Relaxed structures from a DFT study of the reaction O-HfCl3* + MeNH2 → O-HfCl2(NHMe)* + HCl (co-reactant's ligand exchange; following O-H* + HfCl4 → O-HfCl3* + HCl; the grafted Hf is bonded to one O and one OH of the surface) on α-cristobalite SiO2(101) with 4.9 single silanols per nm²

They can include metastable forms and reference structures, such as a clean host or a free molecule. Learned potentials proposed many of the starting structures, and made any amorphous part.

A slab (CCl3H20HfNO64Si32), relaxed in r2SCAN+rVV10 with the first 40 atoms held:
122
Lattice="12.8567 0 0 -2.0524 12.6918 0 0 0 25" pbc="T T F"
H 7.08 2.814 6
H 3.353 5.987 6
H -0.375 9.16 6
H 8.755 12.333 6
H 1.73 0.184 6.474
H 10.859 3.357 6.474
H 7.132 6.53 6.474
H 3.405 9.703 6.474
O 5.86 1.102 7.332
O 2.133 4.275 7.332
O 11.262 7.448 7.332
O 7.535 10.621 7.332
Si 6.589 2.542 7.355
Si 2.862 5.715 7.355
Si -0.866 8.888 7.355
Si 8.264 12.061 7.355
Si 2.254 0.295 7.843
O 9.267 0.518 7.774
Si 11.383 3.467 7.843
O 5.539 3.691 7.774
Si 7.656 6.64 7.843
O 1.812 6.864 7.774
Si 3.929 9.813 7.843
O 10.941 10.037 7.774
O 0 2.816 7.898
O 9.129 5.989 7.898
O 5.402 9.162 7.898
O 1.675 12.335 7.898
Si 5.232 0.017 8.345
O 2.383 1.84 8.29
Si 1.505 3.19 8.345
O 11.512 5.013 8.29
Si 10.634 6.363 8.345
O 7.785 8.186 8.29
Si 6.907 9.536 8.345
O 4.058 11.358 8.29
O 7.806 2.577 8.414
O 4.078 5.75 8.414
O 0.351 8.923 8.414
O 9.481 12.096 8.414
Si 1.65 8.064 8.845
Si 9.106 1.72 8.855
O 10.407 2.676 8.864
Si 5.377 4.89 8.851
O 6.678 5.849 8.863
O 2.952 9.021 8.865
Si 10.785 11.237 8.859
O -0.776 12.199 8.861
O 5.213 0.673 9.82
O 1.511 3.863 9.804
O 10.649 7.009 9.823
O 6.918 10.182 9.823
O 5.189 4.297 10.342
O 1.458 7.461 10.332
O 8.928 1.154 10.362
O 10.643 10.662 10.365
O 0.06 2.22 11.241
Si 0.835 3.642 11.244
Si 4.545 0.478 11.275
O 9.176 5.387 11.262
Si 9.973 6.797 11.269
O 5.448 8.569 11.279
Si 6.249 9.976 11.27
O 1.702 11.757 11.29
O 3.556 1.7 11.63
O -0.186 4.853 11.565
O 8.971 8.023 11.589
O 5.236 11.197 11.581
Si 9.409 1.387 11.894
Si 5.665 4.536 11.872
Si 1.929 7.704 11.857
Si -1.763 10.905 11.909
O 7.132 3.926 12.134
O 3.397 7.094 12.138
O 10.877 0.787 12.163
O 5.799 6.116 12.181
O 2.05 9.275 12.195
O -0.299 10.309 12.24
O -1.661 12.481 12.237
O 9.513 2.955 12.254
O 2.006 3.708 12.349
O 5.745 0.49 12.363
Si 12.429 1.169 12.385
Si 8.671 4.326 12.387
O 11.133 6.823 12.4
Si 4.948 7.468 12.36
O 7.414 10.007 12.39
Si 1.267 10.678 12.425
Si -0.402 5.952 12.737
Si 8.738 9.142 12.742
Si 5.009 12.336 12.705
O 8.354 0.595 12.847
Si 3.305 2.839 12.767
O 4.604 3.805 12.845
O 0.872 6.955 12.835
O 10.01 10.135 12.837
O -0.178 1.85 13.841
O 8.882 4.994 13.856
O 5.138 8.062 13.867
O 1.711 11.238 13.864
O 4.661 11.576 14.136
H 0.731 1.815 14.178
O 2.862 2.207 14.183
H 9.771 4.924 14.229
O -0.724 5.221 14.153
H 6.04 8.177 14.196
O 8.364 8.423 14.153
H -0.332 4.355 14.316
H 8.781 7.583 14.365
H 1.927 8.777 14.669
H 3.525 1.779 14.759
H 3.552 8.733 14.751
H 5.367 11.407 14.781
N 2.711 8.985 15.281
Hf 2.738 11.299 15.553
Cl 5.083 0.988 15.867
H 2.644 7.035 16.135
C 2.636 8.078 16.453
Cl 4.68 10.722 16.911
H 1.723 8.286 17.005
H 3.488 8.269 17.099
Cl 0.976 11.059 17.068

A slab (CCl3H20HfNO64Si32), relaxed in r2SCAN+rVV10 with the first 40 atoms held:
122
Lattice="12.8567 0 0 -2.0524 12.6918 0 0 0 25" pbc="T T F"
H 7.08 2.814 6
H 3.353 5.987 6
H -0.375 9.16 6
H 8.755 12.333 6
H 1.73 0.184 6.474
H 10.859 3.357 6.474
H 7.132 6.53 6.474
H 3.405 9.703 6.474
O 5.86 1.102 7.332
O 2.133 4.275 7.332
O 11.262 7.448 7.332
O 7.535 10.621 7.332
Si 6.589 2.542 7.355
Si 2.862 5.715 7.355
Si -0.866 8.888 7.355
Si 8.264 12.061 7.355
Si 2.254 0.295 7.843
O 9.267 0.518 7.774
Si 11.383 3.467 7.843
O 5.539 3.691 7.774
Si 7.656 6.64 7.843
O 1.812 6.864 7.774
Si 3.929 9.813 7.843
O 10.941 10.037 7.774
O 0 2.816 7.898
O 9.129 5.989 7.898
O 5.402 9.162 7.898
O 1.675 12.335 7.898
Si 5.232 0.017 8.345
O 2.383 1.84 8.29
Si 1.505 3.19 8.345
O 11.512 5.013 8.29
Si 10.634 6.363 8.345
O 7.785 8.186 8.29
Si 6.907 9.536 8.345
O 4.058 11.358 8.29
O 7.806 2.577 8.414
O 4.078 5.75 8.414
O 0.351 8.923 8.414
O 9.481 12.096 8.414
Si 1.645 8.064 8.847
Si 9.104 1.717 8.86
O 10.407 2.672 8.866
Si 5.378 4.895 8.858
O 6.683 5.846 8.863
O 2.953 9.015 8.866
Si 10.784 11.238 8.854
O -0.776 12.199 8.861
O 5.212 0.659 9.828
O 1.523 3.839 9.815
O 10.641 6.994 9.829
O 6.991 10.178 9.819
O 1.401 7.478 10.329
O 8.907 1.151 10.368
O 5.185 4.367 10.375
O 10.631 10.66 10.355
O 5.531 8.463 11.149
O 0.05 2.173 11.219
Si 0.836 3.59 11.246
Si 6.318 9.876 11.243
Si 4.562 0.414 11.283
O 9.239 5.304 11.271
Si 9.993 6.742 11.281
O 1.708 11.701 11.274
O -0.184 4.795 11.577
O 8.963 7.935 11.631
O 5.262 11.065 11.55
O 3.594 1.635 11.689
Si 9.377 1.326 11.913
Si 5.646 4.573 11.917
Si 1.906 7.678 11.851
Si 11.083 10.883 11.897
O 3.388 7.052 12.002
O 10.862 0.751 12.15
O 7.115 3.96 12.153
O 2.047 9.24 12.225
O -0.313 10.271 12.206
O 9.438 2.879 12.341
O 5.753 6.131 12.347
Si 4.906 7.502 12.295
O -1.662 12.456 12.251
O 5.779 0.367 12.353
Si 12.412 1.136 12.371
O 1.993 3.615 12.368
Si 8.666 4.296 12.413
O 11.164 6.786 12.395
O 7.424 9.887 12.414
Si 1.245 10.633 12.413
Si -0.388 5.901 12.746
Si 5.025 12.184 12.681
O 8.355 0.458 12.848
Si 3.32 2.797 12.794
O 0.897 6.883 12.832
Si 8.781 9.066 12.787
O 10.001 10.123 12.819
O 4.592 3.791 12.859
O 5.047 8.396 13.656
O -0.211 1.833 13.826
O 8.87 5.001 13.868
H 4.918 10.33 13.93
O 1.643 11.257 13.851
O 4.662 11.273 14.054
H 0.685 1.77 14.188
O 2.916 2.19 14.24
H 9.778 5.032 14.2
O -0.732 5.161 14.153
O 8.652 8.392 14.248
H -0.38 4.274 14.287
H 8.47 7.447 14.289
H 4.42 8.241 14.384
H 3.628 1.823 14.787
Cl 5.586 1.054 15.43
Hf 2.787 11.426 15.422
Cl 2.984 9.018 15.764
H 6.199 11.904 16.187
H 5.953 10.157 16.31
C 5.849 11.105 16.836
Cl 1.178 11.773 17.096
N 4.42 11.332 17.152
H 6.462 11.077 17.738
H 4.325 12.209 17.655
H 4.098 10.603 17.783

A slab (CCl3H20HfNO64Si32), relaxed in r2SCAN+rVV10 with the first 40 atoms held:
122
Lattice="12.8567 0 0 -2.0524 12.6918 0 0 0 25" pbc="T T F"
H 7.08 2.814 6
H 3.353 5.987 6
H -0.375 9.16 6
H 8.755 12.333 6
H 1.73 0.184 6.474
H 10.859 3.357 6.474
H 7.132 6.53 6.474
H 3.405 9.703 6.474
O 5.86 1.102 7.332
O 2.133 4.275 7.332
O 11.262 7.448 7.332
O 7.535 10.621 7.332
Si 6.589 2.542 7.355
Si 2.862 5.715 7.355
Si -0.866 8.888 7.355
Si 8.264 12.061 7.355
Si 2.254 0.295 7.843
O 9.267 0.518 7.774
Si 11.383 3.467 7.843
O 5.539 3.691 7.774
Si 7.656 6.64 7.843
O 1.812 6.864 7.774
Si 3.929 9.813 7.843
O 10.941 10.037 7.774
O 0 2.816 7.898
O 9.129 5.989 7.898
O 5.402 9.162 7.898
O 1.675 12.335 7.898
Si 5.232 0.017 8.345
O 2.383 1.84 8.29
Si 1.505 3.19 8.345
O 11.512 5.013 8.29
Si 10.634 6.363 8.345
O 7.785 8.186 8.29
Si 6.907 9.536 8.345
O 4.058 11.358 8.29
O 7.806 2.577 8.414
O 4.078 5.75 8.414
O 0.351 8.923 8.414
O 9.481 12.096 8.414
Si 1.645 8.064 8.847
Si 9.104 1.717 8.86
O 10.407 2.672 8.866
Si 5.378 4.895 8.857
O 6.683 5.846 8.863
O 2.953 9.015 8.866
Si 10.784 11.238 8.854
O -0.776 12.199 8.861
O 5.213 0.66 9.827
O 1.521 3.84 9.815
O 10.642 6.995 9.828
O 6.988 10.178 9.819
O 1.403 7.478 10.33
O 8.908 1.149 10.368
O 5.185 4.365 10.374
O 10.631 10.657 10.353
O 0.048 2.178 11.224
Si 0.836 3.593 11.248
O 5.532 8.462 11.153
Si 6.318 9.875 11.245
Si 4.564 0.415 11.282
O 9.239 5.306 11.271
Si 9.993 6.744 11.281
O 1.71 11.702 11.271
O -0.181 4.8 11.58
O 8.964 7.938 11.629
O 5.263 11.063 11.556
O 3.594 1.634 11.689
Si 9.38 1.325 11.911
Si 5.648 4.57 11.916
Si 1.909 7.679 11.851
Si 11.085 10.883 11.894
O 3.39 7.051 12.003
O 10.863 0.748 12.148
O 7.118 3.957 12.15
O 2.052 9.243 12.223
O -0.311 10.269 12.202
O -1.657 12.457 12.242
O 9.443 2.879 12.336
O 5.755 6.128 12.345
Si 4.908 7.499 12.297
O 5.78 0.367 12.354
Si 12.414 1.135 12.371
O 1.996 3.618 12.367
Si 8.668 4.295 12.412
O 11.163 6.79 12.394
O 7.426 9.889 12.415
Si 1.247 10.633 12.41
Si -0.388 5.908 12.747
Si 5.027 12.186 12.683
O 8.357 0.461 12.848
Si 3.32 2.797 12.793
O 0.898 6.889 12.833
Si 8.784 9.068 12.786
O 10.003 10.127 12.818
O 4.596 3.787 12.858
O 5.052 8.39 13.66
O -0.21 1.822 13.83
O 1.643 11.26 13.848
O 8.87 4.996 13.868
H 4.928 10.343 13.949
O 4.665 11.285 14.062
H 0.686 1.759 14.191
O 2.915 2.191 14.239
H 9.777 5.026 14.202
O -0.735 5.172 14.156
O 8.659 8.393 14.247
H -0.363 4.296 14.307
H 8.487 7.446 14.287
H 4.427 8.236 14.389
H 3.627 1.827 14.787
Cl 5.581 1.069 15.425
Hf 2.781 11.44 15.421
Cl 2.997 9.036 15.777
H 6.15 12.033 16.223
H 5.989 10.276 16.347
C 5.835 11.219 16.87
Cl 1.157 11.791 17.08
N 4.395 11.375 17.171
H 4.253 12.238 17.69
H 4.098 10.621 17.783
H 6.44 11.222 17.778

A slab (CCl3H20HfNO64Si32), relaxed in r2SCAN+rVV10 with the first 40 atoms held:
122
Lattice="12.8567 0 0 -2.0524 12.6918 0 0 0 25" pbc="T T F"
H 7.08 2.814 6
H 3.353 5.987 6
H -0.375 9.16 6
H 8.755 12.333 6
H 1.73 0.184 6.474
H 10.859 3.357 6.474
H 7.132 6.53 6.474
H 3.405 9.703 6.474
O 5.86 1.102 7.332
O 2.133 4.275 7.332
O 11.262 7.448 7.332
O 7.535 10.621 7.332
Si 6.589 2.542 7.355
Si 2.862 5.715 7.355
Si -0.866 8.888 7.355
Si 8.264 12.061 7.355
Si 2.254 0.294 7.843
O 9.266 0.518 7.774
Si 11.383 3.467 7.843
O 5.539 3.691 7.774
Si 7.656 6.64 7.843
O 1.812 6.864 7.774
Si 3.929 9.813 7.843
O 10.942 10.037 7.774
O 0 2.816 7.898
O 9.129 5.989 7.898
O 5.402 9.162 7.898
O 1.675 12.335 7.898
Si 5.232 0.017 8.345
O 2.383 1.84 8.29
Si 1.505 3.19 8.345
O 11.512 5.013 8.29
Si 10.634 6.363 8.345
O 7.785 8.186 8.29
Si 6.907 9.536 8.345
O 4.058 11.358 8.29
O 7.806 2.577 8.414
O 4.078 5.75 8.414
O 0.351 8.923 8.414
O 9.48 12.096 8.414
Si 1.646 8.064 8.848
Si 9.104 1.717 8.86
O 10.407 2.672 8.866
Si 5.378 4.895 8.858
O 6.683 5.846 8.864
O 2.953 9.015 8.866
Si 10.783 11.238 8.854
O -0.776 12.199 8.861
O 5.214 0.661 9.827
O 1.521 3.841 9.815
O 10.638 6.995 9.828
O 6.99 10.179 9.819
O 1.405 7.48 10.331
O 8.909 1.148 10.368
O 5.184 4.365 10.374
O 10.631 10.659 10.353
O 0.049 2.179 11.223
Si 0.837 3.594 11.249
O 5.535 8.462 11.152
Si 6.32 9.876 11.244
Si 4.565 0.415 11.282
O 9.241 5.307 11.278
Si 9.994 6.746 11.283
O 1.712 11.701 11.273
O -0.18 4.8 11.582
O 8.963 7.94 11.634
O 5.263 11.064 11.553
O 3.594 1.634 11.688
Si 9.381 1.324 11.911
Si 5.649 4.568 11.915
Si 1.912 7.68 11.853
Si 11.088 10.885 11.894
O 3.393 7.053 12.005
O 10.865 0.747 12.149
O 7.118 3.954 12.147
O 2.054 9.243 12.226
O -0.309 10.27 12.2
O -1.655 12.458 12.242
O 9.444 2.878 12.334
O 5.758 6.126 12.344
Si 4.913 7.498 12.297
O 5.781 0.37 12.354
Si 12.415 1.136 12.371
O 1.998 3.618 12.367
Si 8.668 4.293 12.414
O 11.168 6.795 12.392
O 7.427 9.89 12.415
Si 1.249 10.634 12.411
Si -0.386 5.91 12.748
Si 5.027 12.187 12.681
O 8.358 0.459 12.848
Si 3.321 2.797 12.793
O 0.902 6.888 12.834
Si 8.786 9.073 12.788
O 10.006 10.129 12.82
O 4.597 3.787 12.858
O 5.063 8.385 13.662
O -0.208 1.824 13.829
O 1.641 11.26 13.85
O 8.862 4.987 13.873
H 4.928 10.339 13.938
O 4.664 11.279 14.056
H 0.69 1.768 14.187
O 2.916 2.189 14.238
H 9.77 5.042 14.202
O -0.737 5.179 14.158
H -0.371 4.3 14.31
H 8.419 7.479 14.305
O 8.672 8.405 14.254
H 4.428 8.239 14.385
H 3.627 1.82 14.785
Cl 5.578 1.054 15.436
Hf 2.785 11.424 15.421
Cl 2.987 9.015 15.754
H 6.191 11.924 16.186
H 5.968 10.174 16.314
C 5.851 11.122 16.837
Cl 1.18 11.759 17.101
N 4.42 11.33 17.151
H 6.464 11.104 17.739
H 4.314 12.204 17.66
H 4.105 10.594 17.777

A slab (CCl2H19HfNO64Si32), relaxed in r2SCAN+rVV10 with the first 40 atoms held:
120
Lattice="12.8567 0 0 -2.0524 12.6918 0 0 0 25" pbc="T T F"
H 7.08 2.814 6
H 3.353 5.987 6
H -0.375 9.16 6
H 8.755 12.333 6
H 1.73 0.184 6.474
H 10.859 3.357 6.474
H 7.132 6.53 6.474
H 3.405 9.703 6.474
O 5.86 1.102 7.332
O 2.133 4.275 7.332
O 11.262 7.448 7.332
O 7.535 10.621 7.332
Si 6.589 2.542 7.355
Si 2.862 5.715 7.355
Si -0.866 8.888 7.355
Si 8.264 12.061 7.355
Si 2.254 0.295 7.843
O 9.267 0.518 7.774
Si 11.383 3.467 7.843
O 5.539 3.691 7.774
Si 7.656 6.64 7.843
O 1.812 6.864 7.774
Si 3.929 9.813 7.843
O 10.941 10.037 7.774
O 0 2.816 7.898
O 9.129 5.989 7.898
O 5.402 9.162 7.898
O 1.675 12.335 7.898
Si 5.232 0.017 8.345
O 2.383 1.84 8.29
Si 1.505 3.19 8.345
O 11.512 5.013 8.29
Si 10.634 6.363 8.345
O 7.785 8.186 8.29
Si 6.907 9.536 8.345
O 4.058 11.358 8.29
O 7.806 2.577 8.414
O 4.078 5.75 8.414
O 0.351 8.923 8.414
O 9.481 12.096 8.414
Si 1.647 8.062 8.846
Si 9.106 1.719 8.852
O 10.407 2.675 8.864
Si 5.378 4.894 8.852
O 6.681 5.848 8.863
O 2.952 9.017 8.866
Si 10.783 11.238 8.852
O -0.774 12.197 8.862
O 5.247 0.666 9.823
O 1.538 3.831 9.822
O 10.636 6.997 9.828
O 6.926 10.17 9.832
O 1.419 7.454 10.323
O 10.62 10.66 10.349
O 8.922 1.138 10.352
O 5.184 4.332 10.354
O 0.073 2.168 11.223
O 5.52 8.474 11.245
O 1.772 11.678 11.237
Si 4.576 0.417 11.265
Si 0.865 3.58 11.262
O 9.222 5.339 11.291
Si 9.999 6.763 11.291
Si 6.302 9.89 11.29
O 3.571 1.617 11.634
O -0.152 4.786 11.595
O 8.986 7.969 11.644
O 5.256 11.078 11.657
Si 1.934 7.648 11.842
Si 9.425 1.346 11.878
Si 5.671 4.522 11.887
Si -1.74 10.879 11.878
O 3.406 7.004 12.017
O 10.892 0.732 12.121
O 7.139 3.892 12.104
O -0.274 10.251 12.127
O 2.09 9.214 12.196
O -1.615 12.449 12.235
O 9.515 2.904 12.271
O 5.786 6.078 12.311
Si 4.924 7.443 12.344
O 5.768 0.432 12.373
Si 12.441 1.119 12.364
O 2.015 3.587 12.396
Si 8.676 4.282 12.396
O 11.183 6.784 12.389
O 7.456 9.923 12.414
Si 1.283 10.604 12.357
Si 5.035 12.274 12.707
O 8.376 0.536 12.827
Si 3.343 2.749 12.784
O 4.624 3.738 12.835
Si -0.372 5.901 12.753
O 0.913 6.884 12.834
Si 8.811 9.105 12.796
O 10.055 10.131 12.829
O -0.201 1.8 13.827
O 5.1 8.233 13.753
O 1.649 11.217 13.801
O 8.807 4.914 13.884
H 0.678 1.7 14.218
O 3.03 2.09 14.221
H 9.698 5.062 14.225
O -0.713 5.178 14.167
O 4.652 11.615 14.195
H -0.368 4.29 14.312
O 8.711 8.466 14.274
H 8.116 7.725 14.409
H 4.573 8.036 14.532
H 5.183 10.859 14.49
H 3.74 1.589 14.695
H 6.902 1.383 14.825
H 5.797 2.731 15.065
Hf 2.64 11.554 15.432
C 6.164 1.799 15.506
N 5.075 0.845 15.743
H 6.683 2.044 16.436
Cl 3.896 9.748 16.389
H 4.526 1.164 16.539
Cl 0.865 11.532 16.957

A slab (CCl2H19HfNO64Si32), relaxed in r2SCAN+rVV10 with the first 40 atoms held:
120
Lattice="12.8567 0 0 -2.0524 12.6918 0 0 0 25" pbc="T T F"
H 7.08 2.814 6
H 3.353 5.987 6
H -0.375 9.16 6
H 8.755 12.333 6
H 1.73 0.184 6.474
H 10.859 3.357 6.474
H 7.132 6.53 6.474
H 3.405 9.703 6.474
O 5.86 1.102 7.332
O 2.133 4.275 7.332
O 11.262 7.448 7.332
O 7.535 10.621 7.332
Si 6.589 2.542 7.355
Si 2.862 5.715 7.355
Si -0.866 8.888 7.355
Si 8.264 12.061 7.355
Si 2.254 0.295 7.843
O 9.267 0.518 7.774
Si 11.383 3.467 7.843
O 5.539 3.691 7.774
Si 7.656 6.64 7.843
O 1.812 6.864 7.774
Si 3.929 9.813 7.843
O 10.941 10.037 7.774
O 0 2.816 7.898
O 9.129 5.989 7.898
O 5.402 9.162 7.898
O 1.675 12.335 7.898
Si 5.232 0.017 8.345
O 2.383 1.84 8.29
Si 1.505 3.19 8.345
O 11.512 5.013 8.29
Si 10.634 6.363 8.345
O 7.785 8.186 8.29
Si 6.907 9.536 8.345
O 4.058 11.358 8.29
O 7.806 2.577 8.414
O 4.078 5.75 8.414
O 0.351 8.923 8.414
O 9.481 12.096 8.414
Si 1.646 8.062 8.846
Si 9.107 1.719 8.852
O 10.407 2.675 8.864
Si 5.377 4.893 8.854
O 6.681 5.847 8.864
O 2.952 9.017 8.866
Si 10.783 11.238 8.852
O -0.774 12.197 8.862
O 5.246 0.665 9.824
O 1.534 3.838 9.818
O 10.636 7.001 9.827
O 6.933 10.165 9.832
O 1.419 7.457 10.324
O 10.619 10.66 10.349
O 8.927 1.138 10.353
O 5.181 4.337 10.359
O 0.073 2.178 11.224
O 1.772 11.686 11.249
Si 4.576 0.425 11.268
Si 0.861 3.592 11.258
O 9.214 5.352 11.289
Si 9.995 6.772 11.289
O 5.516 8.481 11.256
Si 6.303 9.894 11.288
O 3.571 1.625 11.635
O -0.158 4.796 11.589
O 8.986 7.983 11.64
O 5.263 11.093 11.633
Si 1.93 7.653 11.844
Si 9.426 1.355 11.881
Si 5.666 4.524 11.894
Si -1.742 10.886 11.877
O 3.401 7.009 12.022
O 10.893 0.744 12.132
O 7.136 3.899 12.106
O -0.278 10.256 12.127
O 2.086 9.219 12.198
O -1.616 12.456 12.228
O 9.515 2.916 12.263
O 5.777 6.081 12.319
O 5.772 0.44 12.374
Si 12.445 1.128 12.367
O 2.018 3.608 12.385
Si 8.674 4.291 12.395
O 11.178 6.792 12.389
Si 4.918 7.447 12.352
O 7.451 9.93 12.419
Si 1.278 10.608 12.363
Si 5.041 12.276 12.696
O 8.372 0.55 12.829
Si 3.334 2.757 12.784
O 4.627 3.733 12.846
Si -0.378 5.907 12.751
O 0.908 6.891 12.835
Si 8.809 9.114 12.797
O 10.051 10.142 12.831
O -0.185 1.806 13.829
O 5.088 8.237 13.763
O 1.636 11.216 13.811
O 8.808 4.921 13.883
H 0.702 1.719 14.206
O 2.996 2.096 14.214
H 9.699 5.071 14.223
O -0.72 5.181 14.163
O 4.651 11.601 14.17
H -0.372 4.295 14.31
O 8.712 8.472 14.273
H 8.106 7.741 14.413
H 4.57 8.017 14.542
H 5.166 10.832 14.46
H 3.721 1.602 14.684
H 5.864 1.232 14.951
Hf 2.624 11.605 15.428
N 5.129 0.904 15.572
H 4.901 2.862 16.359
Cl 3.864 9.814 16.429
C 5.019 1.833 16.709
Cl 0.889 11.704 16.983
H 4.144 1.576 17.303
H 5.899 1.792 17.357

A slab (CCl2H19HfNO64Si32), relaxed in r2SCAN+rVV10 with the first 40 atoms held:
120
Lattice="12.8567 0 0 -2.0524 12.6918 0 0 0 25" pbc="T T F"
H 7.08 2.814 6
H 3.353 5.987 6
H -0.375 9.16 6
H 8.755 12.333 6
H 1.73 0.184 6.474
H 10.859 3.357 6.474
H 7.132 6.53 6.474
H 3.405 9.703 6.474
O 5.86 1.102 7.332
O 2.133 4.275 7.332
O 11.262 7.448 7.332
O 7.535 10.621 7.332
Si 6.589 2.542 7.355
Si 2.862 5.715 7.355
Si -0.866 8.888 7.355
Si 8.264 12.061 7.355
Si 2.254 0.295 7.843
O 9.267 0.518 7.774
Si 11.383 3.467 7.843
O 5.539 3.691 7.774
Si 7.656 6.64 7.843
O 1.812 6.864 7.774
Si 3.929 9.813 7.843
O 10.941 10.037 7.774
O 0 2.816 7.898
O 9.129 5.989 7.898
O 5.402 9.162 7.898
O 1.675 12.335 7.898
Si 5.232 0.017 8.345
O 2.383 1.84 8.29
Si 1.505 3.19 8.345
O 11.512 5.013 8.29
Si 10.634 6.363 8.345
O 7.785 8.186 8.29
Si 6.907 9.536 8.345
O 4.058 11.358 8.29
O 7.806 2.577 8.414
O 4.078 5.75 8.414
O 0.351 8.923 8.414
O 9.481 12.096 8.414
Si 1.645 8.061 8.844
Si 9.106 1.719 8.857
O 10.408 2.674 8.865
Si 5.378 4.896 8.857
O 6.683 5.847 8.863
O 2.951 9.015 8.867
Si 10.782 11.239 8.851
O -0.774 12.196 8.862
O 5.232 0.661 9.829
O 1.531 3.831 9.82
O 10.65 7.002 9.825
O 6.959 10.158 9.831
O 1.4 7.448 10.316
O 10.607 10.664 10.349
O 8.922 1.155 10.365
O 5.184 4.369 10.374
O 0.069 2.153 11.219
O 9.226 5.321 11.247
O 5.494 8.488 11.23
O 1.738 11.683 11.238
Si 4.574 0.409 11.278
Si 0.85 3.572 11.253
Si 9.994 6.749 11.273
Si 6.305 9.89 11.275
O -0.175 4.771 11.586
O 8.972 7.948 11.621
O 5.278 11.101 11.59
O 3.58 1.614 11.675
Si 1.908 7.643 11.835
Si 9.395 1.351 11.905
Si 5.655 4.565 11.914
Si 11.082 10.872 11.883
O 3.383 7.008 12.003
O 7.127 3.952 12.135
O -0.307 10.247 12.137
O 10.872 0.754 12.153
O 2.056 9.21 12.185
O 9.479 2.909 12.31
Si 4.887 7.481 12.343
Si 1.252 10.6 12.347
O -1.651 12.439 12.26
O 5.76 0.387 12.385
Si 12.425 1.123 12.374
O 2.003 3.587 12.382
Si 8.675 4.308 12.394
O 5.753 6.119 12.364
O 11.164 6.77 12.389
O 7.437 9.894 12.424
Si -0.391 5.885 12.746
Si 5.036 12.231 12.712
O 8.352 0.528 12.842
Si 3.338 2.773 12.79
O 0.892 6.871 12.828
Si 8.789 9.066 12.789
O 10.021 10.113 12.827
O 4.61 3.765 12.852
O 4.992 8.34 13.726
O -0.189 1.82 13.829
O 8.866 5.015 13.848
O 1.609 11.206 13.799
O 4.675 11.428 14.12
H 0.712 1.765 14.179
O 2.975 2.148 14.241
H 9.766 5.032 14.201
O -0.729 5.153 14.158
O 8.674 8.376 14.243
H 5.012 10.517 14.176
H -0.399 4.256 14.283
H 8.471 7.436 14.282
H 4.564 8.054 14.539
H 3.695 1.899 14.842
H -0.568 11.304 15.221
Hf 2.609 11.616 15.391
Cl 5.6 1.109 15.759
C -0.443 11.735 16.213
H -0.991 12.683 16.241
Cl 3.54 9.676 16.417
N 0.976 11.929 16.486
H -0.907 11.058 16.936
H 1.103 12.328 17.412

A slab (CCl2H19HfNO64Si32), relaxed in r2SCAN+rVV10 with the first 40 atoms held:
120
Lattice="12.8567 0 0 -2.0524 12.6918 0 0 0 25" pbc="T T F"
H 7.08 2.814 6
H 3.353 5.987 6
H -0.375 9.16 6
H 8.755 12.333 6
H 1.73 0.184 6.474
H 10.859 3.357 6.474
H 7.132 6.53 6.474
H 3.405 9.703 6.474
O 5.86 1.102 7.332
O 2.133 4.275 7.332
O 11.262 7.448 7.332
O 7.535 10.621 7.332
Si 6.589 2.542 7.355
Si 2.862 5.715 7.355
Si -0.866 8.888 7.355
Si 8.264 12.061 7.355
Si 2.254 0.294 7.843
O 9.266 0.518 7.774
Si 11.383 3.467 7.843
O 5.539 3.691 7.774
Si 7.656 6.64 7.843
O 1.812 6.864 7.774
Si 3.929 9.813 7.843
O 10.942 10.037 7.774
O 0 2.816 7.898
O 9.129 5.989 7.898
O 5.402 9.162 7.898
O 1.675 12.335 7.898
Si 5.232 0.017 8.345
O 2.383 1.84 8.29
Si 1.505 3.19 8.345
O 11.512 5.013 8.29
Si 10.634 6.363 8.345
O 7.785 8.186 8.29
Si 6.907 9.536 8.345
O 4.058 11.358 8.29
O 7.806 2.577 8.414
O 4.078 5.75 8.414
O 0.351 8.923 8.414
O 9.48 12.096 8.414
Si 1.647 8.063 8.846
Si 9.107 1.719 8.852
O 10.407 2.675 8.865
Si 5.377 4.893 8.853
O 6.68 5.848 8.864
O 2.952 9.018 8.866
Si 10.783 11.238 8.852
O -0.774 12.197 8.862
O 5.245 0.672 9.82
O 1.537 3.833 9.822
O 10.635 6.996 9.829
O 6.926 10.172 9.831
O 1.429 7.457 10.325
O 10.619 10.658 10.348
O 8.927 1.134 10.35
O 5.181 4.328 10.352
O 0.078 2.172 11.23
O 1.774 11.678 11.226
Si 4.575 0.418 11.261
Si 0.87 3.584 11.265
O 9.224 5.347 11.306
Si 10.003 6.768 11.296
O 5.531 8.472 11.251
Si 6.306 9.892 11.291
O 3.57 1.612 11.645
O -0.144 4.792 11.6
O 8.994 7.977 11.65
O 5.259 11.077 11.664
Si 1.944 7.653 11.844
Si 9.433 1.347 11.876
Si 5.675 4.512 11.883
Si -1.734 10.878 11.875
O 3.415 7.011 12.028
O 10.899 0.73 12.12
O 7.144 3.879 12.089
O -0.269 10.247 12.117
O 2.1 9.22 12.196
O -1.607 12.448 12.227
O 9.525 2.906 12.262
O 5.794 6.07 12.303
Si 4.938 7.437 12.348
Si 1.286 10.607 12.348
O 5.771 0.426 12.364
Si 12.448 1.117 12.366
O 2.025 3.593 12.394
Si 8.677 4.276 12.398
O 11.191 6.791 12.389
O 7.464 9.934 12.411
Si 5.043 12.278 12.707
O 8.381 0.542 12.824
Si 3.346 2.749 12.792
O 4.635 3.73 12.838
Si -0.365 5.909 12.756
O 0.921 6.892 12.836
Si 8.815 9.115 12.8
O 10.067 10.13 12.834
O -0.192 1.786 13.833
O 5.133 8.211 13.765
O 1.646 11.23 13.79
O 8.786 4.887 13.894
H 0.69 1.694 14.218
O 3.024 2.101 14.231
H 9.668 5.073 14.239
O -0.704 5.195 14.175
O 4.657 11.634 14.2
H 6.349 1.82 14.312
H -0.343 4.318 14.336
O 8.702 8.485 14.281
H 7.992 7.86 14.45
H 4.578 8.04 14.531
H 5.192 10.888 14.51
H 3.735 1.625 14.735
C 6.182 1.79 15.388
Hf 2.637 11.572 15.417
N 5.086 0.867 15.714
H 5.931 2.807 15.694
H 7.123 1.51 15.872
Cl 3.888 9.761 16.376
H 4.655 1.154 16.589
Cl 0.886 11.568 16.968
